Relaxed structures from a DFT study of interstitial H in amorphous In-Ga-Zn oxide (In:Ga:Zn = 2:2:1)

They can include metastable forms and reference structures, such as a clean host or a free molecule. Learned potentials proposed many of the starting structures, and made any amorphous part.

A periodic cell (Ga28HIn28O98Zn14, charge -1), relaxed in HSE06:
169
Lattice="12.855 0 0 0 12.855 0 0 0 12.855" pbc="T T T"
Ga 9.994 2.906 0.024
O 5.376 3.698 0.007
H 6.387 6.298 0.154
O 10.693 7.659 0.282
Zn 7.784 9.704 0.329
O 1.028 7.456 0.398
O 8.45 2.143 0.61
O 9.621 4.677 0.554
In 7.391 4.797 0.786
O 8.161 11.658 0.774
O 11.634 2.631 0.937
Ga 0.477 3.573 0.897
O 3.419 9.102 0.939
O 3.662 1.031 1.049
O 5.855 10.002 1.073
O 1.099 10.304 1.433
O 10.986 10.734 1.377
In 6.101 11.984 1.371
O 12.747 0.172 1.469
Ga 1.858 0.634 1.506
In 5.286 2.231 1.504
O 12.807 5.097 1.731
O 3.281 5.349 1.728
Ga 1.199 8.538 1.906
O 1.526 2.505 2.007
Zn 10.891 4.977 2.021
O 8.434 8.9 1.973
In 10.52 8.456 2.218
Ga 12.643 11.291 2.167
Ga 11.565 1.304 2.326
O 7.636 6.139 2.353
Ga 4.438 9.665 2.432
O 6.55 0.822 2.475
O 6.851 3.537 2.48
O 9.887 0.596 2.59
In 9.306 11.41 2.609
In 8.355 2.023 2.78
Zn 1.5 5.645 2.771
Ga 7.178 7.853 2.833
Zn 4.317 6.454 2.886
O 5.36 8.094 2.932
O 12.47 8.72 2.957
O 4.765 11.531 3.024
O 2.012 0.053 3.248
O 10.488 6.54 3.245
O 2.069 7.491 3.201
O 9.755 3.651 3.313
O 4.358 2.62 3.375
Ga 2.573 2.889 3.526
O 10.068 9.815 3.865
O 3.107 9.91 3.878
O 7.709 11.527 3.895
O 12.294 11.686 3.913
O 12.064 1.839 4.008
In 8.682 5.438 3.96
Ga 3.106 11.778 4.213
O 2.338 4.607 4.269
In 6.029 0.031 4.363
In 5.918 3.606 4.442
O 5.143 5.647 4.533
O 12.608 4.999 4.611
O 7.767 7.479 4.611
Ga 2.223 8.54 4.735
O 7.328 1.793 4.789
In 11.97 9.873 4.833
In 0.518 0.434 4.927
Ga 11.452 6.36 4.892
O 1.805 2.266 5.144
In 11.021 3.32 5.06
Zn 9.258 8.542 5.154
O 4.173 0.061 5.391
O 7.429 4.732 5.532
O 10.104 5.277 5.613
O 1.815 11.813 5.641
Ga 1.041 4.073 5.688
O 11.176 7.978 5.683
Ga 8.152 11.364 5.676
O 3.409 7.587 5.755
O 0.849 9.096 5.843
In 3.644 5.452 5.937
O 9.4 12.734 5.997
O 4.918 3.003 6.236
In 6.551 6.663 6.211
O 6.565 12.054 6.247
Ga 8.386 1.433 6.266
Zn 3.376 1.695 6.306
O 8.561 9.783 6.429
O 9.501 2.883 6.459
O 12.434 3.374 6.686
O 11.32 10.425 6.846
Zn 4.79 11.705 6.912
O 12.689 0.32 6.991
Ga 8.817 4.69 6.957
O 2.068 4.85 7.017
O 5.793 8.302 7.317
Ga 3.955 8.444 7.296
In 1.398 10.781 7.327
O 8.308 6.556 7.362
Ga 12.171 8.284 7.396
O 3.534 10.216 7.431
O 5.144 5.426 7.513
O 12.702 6.546 7.519
In 10.812 12.524 7.546
Ga 5.858 3.698 7.669
Ga 9.728 9.764 7.828
O 7.932 1.172 8
O 2.333 1.946 7.959
Zn 11.902 4.85 8.013
In 0.197 2.025 8.243
O 7.597 3.91 8.223
Zn 1.529 6.25 8.386
O 10.538 8.212 8.418
O 3.139 7.356 8.503
O 0.399 9.336 8.512
O 10.046 4.955 8.557
O 10.757 1.462 8.737
O 4.902 12.309 8.739
Ga 9.444 6.749 8.762
O 9.816 11.261 8.922
O 5.377 2.555 9.102
Ga 6.43 8.496 9.098
O 8.07 9.281 9.099
In 9.037 2.632 9.155
O 1.893 11.562 9.23
In 6.501 0.522 9.271
O 0.253 3.956 9.264
In 3.324 2.581 9.572
In 4.367 6.301 9.711
O 6.362 6.763 9.726
In 3.777 10.847 9.71
O 4.955 9.184 9.996
Ga 8.52 10.704 10.145
O 0.221 1.454 10.288
Ga 0.36 9.651 10.323
O 1.629 6.155 10.388
O 4.087 4.345 10.539
O 7.529 1.886 10.607
O 9.335 6.91 10.637
O 7.416 12.003 10.637
Zn 11.229 1.398 10.656
O 3.236 1.016 10.841
In 1.311 12.739 10.812
In 6.213 3.492 10.906
Ga 0.575 4.729 10.857
O 10.182 3.108 11.038
O 12.571 11.246 11.045
O 12.075 8.336 11.055
O 2.011 9.443 11.113
Zn 9.906 5.105 11.37
Ga 10.252 8.312 11.406
O 7.726 4.761 11.473
Zn 7.227 6.745 11.461
Zn 2.192 7.592 11.601
O 9.569 10.006 11.56
O 11.92 5.433 11.686
O 4.037 6.919 11.77
O 7 8.641 11.829
O 4.141 11.196 11.792
O 10.159 0.369 11.884
In 8.027 0.489 12.192
In 4.959 9.018 12.199
Ga 3.985 0.168 12.283
O 1.546 3.96 12.284
In 10.982 11.43 12.296
Ga 12.322 7.023 12.48
In 3.582 4.957 12.611
O 5.859 0.559 12.671
Zn 2.367 10.496 12.795
O 1.989 12.466 12.751

A periodic cell (Ga28HIn28O98Zn14, charge -1), relaxed in r2SCAN:
169
Lattice="12.855 0 0 0 12.855 0 0 0 12.855" pbc="T T T"
Ga 10.051 2.886 0.025
O 5.42 3.703 0.158
O 10.806 7.647 0.31
Zn 7.769 9.783 0.348
O 1.207 7.469 0.388
O 9.706 4.694 0.501
O 8.422 2.262 0.621
O 0.422 10.217 0.661
In 7.502 4.534 0.797
O 7.973 11.679 0.816
O 11.658 2.571 0.936
Ga 0.492 3.53 0.877
O 5.642 9.992 1.103
O 3.766 0.765 1.223
O 10.743 10.739 1.436
In 5.873 12.011 1.353
O 12.693 0.059 1.457
Ga 1.855 0.54 1.579
In 5.252 2.2 1.571
O 12.844 5.062 1.725
O 3.279 5.333 1.687
O 2.763 9.822 1.738
Ga 1.241 8.736 1.805
O 1.57 2.437 1.951
Zn 10.94 5.04 1.98
O 8.387 8.974 2.002
O 7.529 6.152 2.127
Ga 12.532 11.099 2.134
In 10.52 8.562 2.197
Ga 11.536 1.2 2.317
O 6.546 0.791 2.509
O 9.818 0.572 2.57
O 6.883 3.532 2.595
Ga 4.37 9.704 2.649
Zn 1.519 5.751 2.685
Ga 7.111 7.865 2.726
In 9.142 11.394 2.662
In 8.343 2.002 2.838
Zn 4.313 6.376 2.877
O 5.281 8.057 2.877
O 12.537 9.129 2.888
O 9.74 3.701 3.24
O 10.503 6.614 3.172
O 1.931 7.572 3.224
O 4.774 11.537 3.174
O 1.991 12.812 3.301
O 4.32 2.636 3.417
Ga 2.537 2.994 3.457
In 8.624 5.475 3.829
O 10.019 9.809 3.912
O 12.239 11.747 3.864
O 12.006 1.832 3.98
O 7.627 11.477 4.038
O 2.313 4.684 4.239
Ga 3.105 11.736 4.323
In 6.021 0.004 4.439
O 3.335 9.865 4.36
In 5.905 3.61 4.489
O 5.129 5.677 4.549
O 7.743 7.454 4.495
O 12.56 5.023 4.592
Ga 2.148 8.522 4.805
In 0.486 0.45 4.896
O 7.282 1.778 4.859
Ga 11.409 6.399 4.858
In 11.914 9.982 4.881
O 1.728 2.319 5.031
In 11.009 3.374 5.004
Zn 9.21 8.516 5.163
O 4.168 0.055 5.485
O 7.428 4.769 5.473
O 10.046 5.322 5.529
Ga 1.006 4.113 5.667
O 11.157 8.003 5.665
O 1.756 11.828 5.66
Ga 8.126 11.351 5.805
O 3.265 7.513 5.87
O 0.744 9.09 5.889
In 3.628 5.405 5.961
O 9.398 12.737 5.971
Zn 3.32 1.748 6.096
O 4.823 3.071 6.23
In 6.523 6.677 6.157
Ga 8.416 1.453 6.279
O 9.499 2.922 6.415
O 8.556 9.742 6.495
O 6.559 12.068 6.451
O 12.408 3.386 6.668
Ga 8.783 4.726 6.893
O 11.299 10.541 6.851
O 2.031 4.829 7.031
Zn 4.755 11.645 6.981
O 12.734 0.244 7.085
O 5.758 8.374 7.199
O 8.331 6.624 7.294
Ga 12.328 8.326 7.317
Ga 3.887 8.472 7.313
O 5.151 5.418 7.539
In 1.219 11.139 7.46
O 12.803 6.589 7.57
O 3.477 10.256 7.581
In 10.77 12.606 7.58
O 2.264 1.862 7.725
Ga 5.771 3.645 7.731
Ga 9.808 9.774 7.842
O 8.138 1.139 8.046
Zn 11.917 4.919 7.975
O 7.555 3.904 8.159
In 0.201 2.093 8.288
Zn 1.631 6.237 8.444
O 10.651 8.224 8.38
O 10.031 4.967 8.493
O 0.405 9.51 8.499
O 3.227 7.406 8.64
O 10.803 1.552 8.738
Ga 9.496 6.8 8.696
O 4.839 12.419 8.841
Ga 6.503 8.563 8.924
O 9.834 11.291 8.937
O 5.392 2.331 9.014
In 3.546 1.251 9.106
In 6.665 0.463 9.232
In 9.072 2.758 9.158
O 8.187 9.241 9.16
O 2.084 12.052 9.206
O 0.204 4.026 9.251
In 4.544 6.177 9.645
O 6.507 6.853 9.575
In 3.661 10.718 9.773
O 5.216 9.361 9.982
Ga 8.615 10.702 10.192
Ga 0.305 9.67 10.321
O 0.157 1.558 10.362
O 1.722 6.163 10.448
O 4.299 4.317 10.546
O 7.578 1.923 10.625
O 9.449 6.875 10.614
Zn 11.163 1.347 10.665
O 7.453 11.973 10.666
Ga 0.681 4.7 10.847
O 12.509 11.344 10.833
O 2.045 9.545 10.905
In 1.223 12.844 10.95
O 10.188 3.168 11.04
In 6.086 3.354 10.974
O 12.113 8.328 11.036
O 3.14 1.245 11.066
Zn 7.426 6.738 11.246
Zn 10.142 5.153 11.397
Zn 2.42 7.662 11.539
Ga 10.298 8.306 11.463
O 7.5 4.857 11.595
O 9.628 10.01 11.626
O 12.058 5.462 11.721
O 4.239 6.797 11.711
O 4.099 11.262 11.792
O 10.175 0.345 11.973
O 7.111 8.391 12.11
In 5.109 8.921 12.105
In 8.018 0.495 12.246
Ga 3.966 0.193 12.297
O 1.583 3.924 12.293
In 11.182 11.408 12.392
In 3.592 4.903 12.518
Ga 12.483 7.073 12.478
O 5.857 0.659 12.631
H 3.45 8.828 12.692
Zn 2.351 10.503 12.78
O 1.967 12.474 12.812

A periodic cell (Ga28HIn28O98Zn14, charge -1), relaxed in HSE06:
169
Lattice="12.855 0 0 0 12.855 0 0 0 12.855" pbc="T T T"
Ga 10.047 2.879 0.028
O 5.412 3.681 0.17
O 10.81 7.668 0.296
O 1.196 7.478 0.385
Zn 7.714 9.768 0.397
O 9.706 4.681 0.507
O 8.426 2.253 0.628
O 0.461 10.219 0.696
In 7.509 4.52 0.818
O 7.984 11.681 0.824
O 11.659 2.573 0.936
Ga 0.498 3.532 0.881
O 5.653 10.009 1.085
O 3.761 0.779 1.221
O 10.751 10.757 1.409
In 5.89 12.015 1.365
O 12.707 0.077 1.487
Ga 1.854 0.546 1.588
In 5.244 2.196 1.587
O 12.851 5.048 1.743
O 3.3 5.357 1.678
O 2.79 9.795 1.73
Ga 1.24 8.748 1.803
O 1.576 2.444 1.956
Zn 10.945 5.025 1.993
O 8.395 8.928 2.001
Ga 12.528 11.11 2.123
O 7.517 6.118 2.159
In 10.522 8.555 2.189
Ga 11.543 1.216 2.328
O 6.536 0.795 2.515
O 9.826 0.586 2.579
O 6.884 3.517 2.602
Ga 4.383 9.703 2.643
In 9.168 11.414 2.65
Zn 1.542 5.768 2.663
Ga 7.126 7.838 2.748
In 8.34 1.997 2.845
Zn 4.358 6.365 2.876
O 5.301 8.062 2.87
O 12.511 9.126 2.874
O 10.495 6.608 3.17
O 1.891 7.589 3.231
O 4.792 11.528 3.171
O 9.738 3.691 3.257
O 2.003 12.812 3.307
O 4.32 2.668 3.413
Ga 2.536 3.002 3.463
In 8.628 5.457 3.846
O 10.021 9.816 3.884
O 12.261 11.732 3.865
O 12.003 1.822 4.002
O 7.662 11.501 4.022
O 2.303 4.689 4.234
Ga 3.113 11.739 4.327
O 3.331 9.874 4.351
In 6.033 12.847 4.438
In 5.91 3.602 4.498
O 7.748 7.435 4.511
O 12.538 5.005 4.615
O 5.128 5.665 4.563
O 7.294 1.765 4.85
Ga 2.142 8.536 4.8
In 0.493 0.44 4.89
Ga 11.396 6.39 4.852
In 11.909 9.972 4.864
O 1.736 2.319 5.032
In 11.012 3.367 5.019
Zn 9.213 8.526 5.141
O 4.18 0.052 5.471
O 7.427 4.761 5.479
O 10.037 5.317 5.529
O 11.159 7.998 5.649
Ga 1.007 4.108 5.661
O 1.768 11.844 5.674
Ga 8.134 11.353 5.791
O 3.259 7.529 5.866
O 0.734 9.097 5.878
In 3.62 5.433 5.958
O 9.392 12.739 6.002
Zn 3.329 1.746 6.096
O 4.863 3.035 6.235
In 6.535 6.658 6.176
Ga 8.412 1.453 6.283
O 9.496 2.919 6.409
O 6.555 12.044 6.414
O 8.56 9.745 6.474
O 12.421 3.374 6.675
O 11.287 10.53 6.826
Ga 8.79 4.718 6.902
O 2.034 4.835 7.012
Zn 4.758 11.659 6.986
O 12.73 0.24 7.086
O 5.759 8.352 7.198
O 8.322 6.602 7.314
Ga 12.324 8.34 7.306
Ga 3.895 8.475 7.309
O 5.148 5.402 7.528
In 1.229 11.149 7.463
O 12.796 6.605 7.576
O 3.49 10.254 7.588
In 10.781 12.592 7.574
O 2.275 1.844 7.734
Ga 5.784 3.641 7.733
Ga 9.802 9.773 7.823
O 8.073 1.165 8.038
Zn 11.938 4.912 7.98
O 7.566 3.906 8.172
In 0.213 2.084 8.28
Zn 1.629 6.25 8.432
O 10.639 8.226 8.361
O 10.047 4.972 8.483
O 0.385 9.541 8.491
O 3.244 7.388 8.62
O 10.764 1.536 8.731
Ga 9.514 6.79 8.687
O 4.832 12.449 8.84
Ga 6.489 8.562 8.923
O 9.834 11.285 8.916
O 5.389 2.355 9.038
In 3.557 1.283 9.122
O 8.163 9.26 9.138
In 9.052 2.737 9.159
O 2.072 12.026 9.217
In 6.647 0.483 9.26
O 0.202 4.002 9.266
O 6.476 6.86 9.585
In 4.532 6.17 9.652
In 3.657 10.727 9.774
O 5.208 9.377 9.975
Ga 8.607 10.707 10.168
O 0.148 1.51 10.324
Ga 0.309 9.68 10.317
O 1.715 6.163 10.428
Zn 11.156 1.361 10.65
O 7.56 1.932 10.641
O 4.314 4.324 10.565
O 9.451 6.875 10.607
O 7.473 11.995 10.653
Ga 0.686 4.707 10.845
O 2.043 9.539 10.902
O 12.514 11.336 10.877
O 10.169 3.165 11.042
In 6.092 3.373 10.996
O 12.109 8.338 11.024
In 1.227 12.833 10.951
O 3.136 1.231 11.062
Zn 7.423 6.746 11.239
Zn 10.156 5.154 11.408
Ga 10.296 8.31 11.448
Zn 2.409 7.659 11.534
O 7.473 4.872 11.638
O 9.63 10.011 11.586
O 12.067 5.476 11.719
O 4.216 6.784 11.704
O 4.078 11.273 11.78
O 10.16 0.358 11.965
O 7.094 8.404 12.097
In 5.104 8.923 12.084
Ga 3.958 0.194 12.306
In 8.009 0.495 12.252
O 1.584 3.938 12.298
In 11.121 11.415 12.36
In 3.602 4.903 12.526
Ga 12.481 7.094 12.462
O 5.855 0.627 12.643
H 3.48 8.822 12.706
Zn 2.355 10.515 12.788
O 1.96 12.493 12.815

A periodic cell (Ga28HIn28O98Zn14, charge -1), relaxed in r2SCAN:
169
Lattice="12.855 0 0 0 12.855 0 0 0 12.855" pbc="T T T"
Ga 9.945 2.962 0.017
O 5.293 3.514 0.127
Ga 12.489 6.649 0.073
Zn 8.019 9.702 0.343
O 9.564 4.754 0.375
O 1.242 7.417 0.401
O 10.878 7.563 0.395
O 8.438 2.129 0.585
H 4.499 6.863 0.555
In 7.136 5.024 0.653
O 8.278 11.646 0.8
O 11.589 2.748 0.937
Ga 0.625 3.693 0.976
O 3.654 0.951 1.138
O 5.821 9.957 1.061
O 0.835 10.255 1.056
O 12.598 0.095 1.245
O 4.537 6.11 1.185
O 3.211 9.233 1.258
Ga 1.817 0.605 1.433
O 12.629 5.317 1.548
O 10.986 10.675 1.502
In 6.259 11.896 1.493
In 5.318 2.124 1.621
O 2.326 4.476 1.795
Ga 1.454 8.629 1.845
Zn 10.73 5.012 1.914
O 8.528 8.994 2.044
O 1.219 2.261 2.066
Ga 11.589 1.349 2.216
Ga 12.765 11.318 2.188
O 7.524 6.264 2.297
In 10.672 8.548 2.251
O 6.871 3.602 2.481
Ga 4.453 9.73 2.54
O 9.891 0.641 2.568
O 6.633 0.791 2.555
In 8.375 2.091 2.75
In 9.391 11.445 2.742
Ga 7.216 7.992 2.87
Zn 1.232 5.747 3.019
O 12.713 8.749 3.025
O 1.808 12.505 3.018
Zn 4.285 6.702 3.053
O 4.781 11.559 3.075
O 9.746 3.742 3.25
O 10.485 6.601 3.205
O 2.247 7.424 3.232
O 5.442 8.311 3.195
Ga 2.535 3.175 3.252
O 4.307 2.671 3.39
In 8.646 5.523 3.88
O 12.203 11.761 3.882
O 11.97 1.841 3.968
O 10.136 9.808 3.951
O 3.111 9.908 4.024
O 7.691 11.491 3.956
Ga 3.064 11.773 4.189
In 6.047 0.047 4.443
In 5.923 3.708 4.4
O 2.426 4.724 4.396
O 12.73 5.151 4.489
O 5.168 5.764 4.556
O 7.85 7.518 4.613
Ga 11.457 6.416 4.829
Ga 2.205 8.507 4.799
In 12.043 9.93 4.849
In 0.479 0.514 4.862
O 7.276 1.834 4.85
O 1.756 2.329 4.892
In 10.999 3.357 5.007
Zn 9.328 8.535 5.233
O 4.141 0.076 5.366
O 7.471 4.797 5.495
O 10.158 5.302 5.571
O 1.76 11.888 5.587
Ga 1.103 4.114 5.677
O 11.245 8 5.7
Ga 8.137 11.356 5.751
O 3.359 7.564 5.867
O 0.847 9.108 5.927
Zn 3.359 1.858 5.967
In 3.703 5.406 6.024
O 9.381 12.76 5.965
O 4.832 3.195 6.16
In 6.559 6.709 6.168
Ga 8.402 1.49 6.264
O 9.514 2.928 6.437
O 6.53 12.026 6.371
O 8.644 9.806 6.501
O 12.446 3.444 6.593
O 11.417 10.559 6.85
Ga 8.829 4.757 6.936
Zn 4.709 11.652 6.887
O 12.714 0.258 7.05
O 2.091 4.804 7.1
O 5.823 8.383 7.247
O 8.346 6.639 7.347
Ga 3.962 8.487 7.333
Ga 12.378 8.312 7.356
In 1.16 11.115 7.361
O 3.437 10.268 7.494
O 2.249 1.825 7.614
O 5.195 5.493 7.592
O 0.029 6.587 7.568
In 10.746 12.618 7.578
Ga 5.776 3.715 7.713
Ga 9.895 9.794 7.846
O 8.076 1.108 8.026
Zn 11.926 4.962 7.969
O 7.572 3.901 8.142
In 0.193 2.098 8.209
Zn 1.717 6.244 8.427
O 10.715 8.232 8.387
O 10.061 5.029 8.521
O 0.46 9.519 8.534
O 10.777 1.577 8.716
O 3.254 7.488 8.674
Ga 9.498 6.859 8.756
O 4.8 12.373 8.755
O 5.242 2.362 8.866
In 3.433 1.127 9.036
Ga 6.588 8.507 8.969
O 9.875 11.278 8.967
O 8.291 9.161 9.119
In 6.618 0.372 9.199
In 8.96 2.699 9.174
O 0.146 3.966 9.229
O 2.078 12.075 9.205
In 3.613 10.653 9.688
O 6.524 6.842 9.763
In 4.506 6.351 9.868
O 5.304 9.495 9.855
Ga 8.657 10.587 10.222
O 0.231 1.49 10.285
O 1.831 6.093 10.406
Ga 0.277 9.547 10.362
Zn 11.212 1.496 10.636
O 7.342 1.888 10.615
O 7.498 11.909 10.63
O 9.454 6.868 10.671
O 4.248 4.554 10.812
Ga 0.725 4.67 10.78
In 0.992 12.624 10.902
O 3.896 1.37 11.016
In 5.464 2.862 10.978
O 10.065 3.17 10.995
O 2.051 9.579 10.963
O 12.421 11.155 11.015
O 12.226 8.162 11.052
Zn 10.225 5.153 11.307
Zn 7.401 6.74 11.492
Zn 2.239 7.643 11.547
Ga 10.477 8.215 11.521
O 9.724 9.928 11.649
O 12.103 5.385 11.662
O 4.17 7.455 11.73
O 10.171 0.394 11.827
O 4.133 11.16 11.768
O 7.239 8.636 11.872
In 5.241 9.232 12.005
In 8.03 0.481 12.18
O 1.54 3.81 12.213
Ga 4.059 0.118 12.354
In 10.99 11.502 12.482
O 2.063 12.538 12.617
O 5.92 0.438 12.791
In 3.47 4.685 12.823
Zn 2.42 10.496 12.783

A periodic cell (Ga28HIn28O98Zn14, charge -1), relaxed in HSE06:
169
Lattice="12.855 0 0 0 12.855 0 0 0 12.855" pbc="T T T"
Ga 9.949 2.944 0.018
In 3.472 4.651 0
O 5.274 3.48 0.139
Ga 12.477 6.624 0.108
O 9.581 4.733 0.374
O 1.208 7.435 0.409
O 10.885 7.574 0.38
Zn 7.974 9.691 0.367
H 4.448 6.87 0.52
O 8.457 2.101 0.596
In 7.162 5.008 0.661
O 8.253 11.636 0.81
O 11.585 2.736 0.951
Ga 0.633 3.689 0.986
O 5.802 9.973 1.041
O 3.663 0.931 1.142
O 0.834 10.276 1.056
O 4.495 6.125 1.156
O 12.636 0.11 1.304
O 3.187 9.265 1.282
Ga 1.82 0.597 1.466
O 10.949 10.691 1.454
In 6.238 11.901 1.494
In 5.31 2.111 1.638
O 12.622 5.301 1.552
O 2.32 4.483 1.805
Ga 1.436 8.648 1.844
Zn 10.729 4.967 1.934
O 8.516 8.943 2.037
O 1.24 2.273 2.068
Ga 12.684 11.286 2.149
Ga 11.59 1.346 2.238
In 10.648 8.531 2.24
O 7.526 6.223 2.32
O 6.875 3.576 2.482
Ga 4.452 9.732 2.544
O 9.895 0.638 2.59
O 6.624 0.784 2.557
In 9.376 11.455 2.721
In 8.371 2.076 2.756
Ga 7.214 7.949 2.88
Zn 1.239 5.753 3.035
Zn 4.288 6.695 3.033
O 12.673 8.781 2.983
O 4.809 11.545 3.088
O 1.88 12.605 3.102
O 10.479 6.588 3.202
O 2.219 7.45 3.239
O 5.443 8.302 3.162
Ga 2.537 3.18 3.261
O 9.75 3.72 3.269
O 4.309 2.695 3.382
In 8.657 5.503 3.896
O 10.137 9.819 3.912
O 12.254 11.735 3.87
O 11.979 1.827 3.991
O 3.132 9.921 4.047
O 7.716 11.501 3.959
Ga 3.094 11.78 4.222
In 6.067 0.036 4.446
In 5.926 3.711 4.396
O 2.431 4.73 4.397
O 12.739 5.159 4.499
O 5.167 5.754 4.54
O 7.851 7.497 4.619
In 0.526 0.504 4.822
O 7.296 1.814 4.839
Ga 11.449 6.404 4.824
Ga 2.215 8.522 4.806
In 12.034 9.922 4.832
O 1.765 2.344 4.904
In 11.004 3.336 5.027
Zn 9.326 8.547 5.2
O 4.172 0.074 5.376
O 7.48 4.784 5.491
O 10.166 5.283 5.567
O 1.783 11.904 5.622
Ga 1.113 4.115 5.678
O 11.242 7.995 5.675
Ga 8.15 11.357 5.751
O 3.359 7.574 5.873
O 0.831 9.103 5.9
Zn 3.371 1.858 5.971
In 3.711 5.424 6.011
O 9.379 12.76 6.001
O 4.869 3.166 6.153
In 6.575 6.687 6.182
Ga 8.399 1.486 6.269
O 9.514 2.919 6.434
O 6.541 12.008 6.354
O 8.651 9.801 6.481
O 12.46 3.44 6.599
O 11.402 10.555 6.822
Ga 8.842 4.744 6.944
Zn 4.73 11.65 6.9
O 12.72 0.251 7.075
O 2.108 4.816 7.083
O 5.834 8.368 7.243
Ga 12.387 8.329 7.332
Ga 3.981 8.485 7.337
O 8.348 6.614 7.359
In 1.151 11.169 7.38
O 5.226 5.489 7.524
O 3.461 10.263 7.514
O 2.261 1.822 7.63
O 0.037 6.611 7.581
In 10.76 12.606 7.577
Ga 5.791 3.721 7.701
Ga 9.895 9.789 7.823
O 8.014 1.131 8.021
Zn 11.957 4.964 7.973
In 0.211 2.097 8.21
O 7.587 3.899 8.152
Zn 1.729 6.249 8.419
O 10.714 8.234 8.357
O 10.089 5.036 8.506
O 0.449 9.565 8.507
O 10.735 1.557 8.71
Ga 9.527 6.848 8.738
O 3.28 7.469 8.664
O 4.808 12.398 8.759
O 5.229 2.412 8.888
O 9.873 11.264 8.949
In 3.454 1.145 9.04
Ga 6.573 8.496 8.968
O 8.269 9.16 9.101
In 6.614 0.374 9.23
In 8.935 2.674 9.181
O 0.178 3.963 9.234
O 2.089 12.089 9.22
In 3.61 10.663 9.684
O 6.472 6.845 9.778
O 5.298 9.509 9.846
In 4.463 6.39 9.95
Ga 8.646 10.575 10.196
O 0.206 1.465 10.264
Ga 0.27 9.58 10.333
O 1.847 6.104 10.409
Zn 11.189 1.476 10.617
O 7.321 1.884 10.63
O 7.519 11.915 10.624
O 9.463 6.859 10.655
Ga 0.739 4.686 10.784
O 4.259 4.583 10.862
O 2.035 9.6 10.946
In 1.006 12.64 10.912
O 3.897 1.378 11.016
In 5.451 2.878 10.986
O 10.048 3.154 10.995
O 12.218 8.2 11.009
O 12.427 11.183 11.008
Zn 10.234 5.14 11.308
Zn 7.397 6.745 11.484
Ga 10.487 8.203 11.5
Zn 2.197 7.669 11.561
O 9.712 9.907 11.614
O 12.113 5.407 11.651
O 10.155 0.376 11.828
O 4.136 7.518 11.757
O 4.121 11.173 11.754
O 7.223 8.642 11.868
In 5.242 9.26 11.988
In 8.019 0.474 12.189
O 1.537 3.824 12.223
Ga 4.055 0.126 12.352
In 10.947 11.464 12.416
O 2.058 12.556 12.625
O 5.92 0.416 12.787
Zn 2.416 10.507 12.779
